Relaxed structures: Fm-3m YSb(100) on Fm-3m TiC(100)

1 cell of YSb(100) on 2 of TiC(100), with [01-1] along [001]; the film is strained by −1.2% and −1.2% in the plane and +0.5% along its normal. The learned potential PET-MAD placed the film on the substrate, for up to three pairs of terminations. DFT then relaxed up to 6 Å on each side of the interface, with the rest of the substrate held and the rest of the film rigid, and the same atoms of each slab alone.

The interface (12 C, 4 Sb, 12 Ti and 4 Y atoms), relaxed in r2SCAN+rVV10:
32
Lattice="3.0589 3.0589 0 -3.0589 3.0589 0 0 0 35.84" pbc="T T F"
C -0.001 3.059 6.616
C 3.058 3.059 6.616
Ti 1.528 1.53 6.717
Ti 1.528 4.589 6.717
Ti -0.001 0.002 8.806
C 1.528 1.529 8.789
Ti -0.001 3.061 8.806
C 1.528 4.588 8.789
C 0 3.058 10.942
C 3.058 3.058 10.942
Ti -1.53 1.532 10.95
Ti 1.528 1.532 10.95
Ti -0.001 0.001 13.086
C -1.53 1.531 13.127
C 1.529 1.531 13.113
Ti -0.001 3.06 13.086
Ti -1.53 1.53 15.213
Ti 1.529 1.53 15.227
C -0.001 0.001 15.287
C -0.001 3.059 15.287
Ti -0.001 0.001 17.337
Ti -0.001 3.059 17.337
C 1.529 1.53 17.397
C -1.53 1.53 17.57
Sb 1.528 1.53 19.678
Y 1.528 4.589 20.032
Y 1.525 1.534 23.044
Sb -1.534 1.533 23.061
Sb 1.526 1.533 26.09
Y 1.526 4.589 26.175
Y 1.523 1.531 29.084
Sb 1.525 4.591 29.352

The strained slab of Fm-3m YSb(100) alone (4 Sb and 4 Y atoms), relaxed in r2SCAN+rVV10:
8
Lattice="3.0589 3.0589 0 -3.0589 3.0589 0 0 0 23.04" pbc="T T F"
Sb 1.523 1.538 6.743
Y -1.536 1.538 6.987
Y 1.522 1.536 9.912
Sb 1.522 4.595 10.01
Sb 1.521 1.533 13.025
Y 1.521 4.589 13.11
Y 1.518 1.531 16.02
Sb 1.52 4.591 16.288
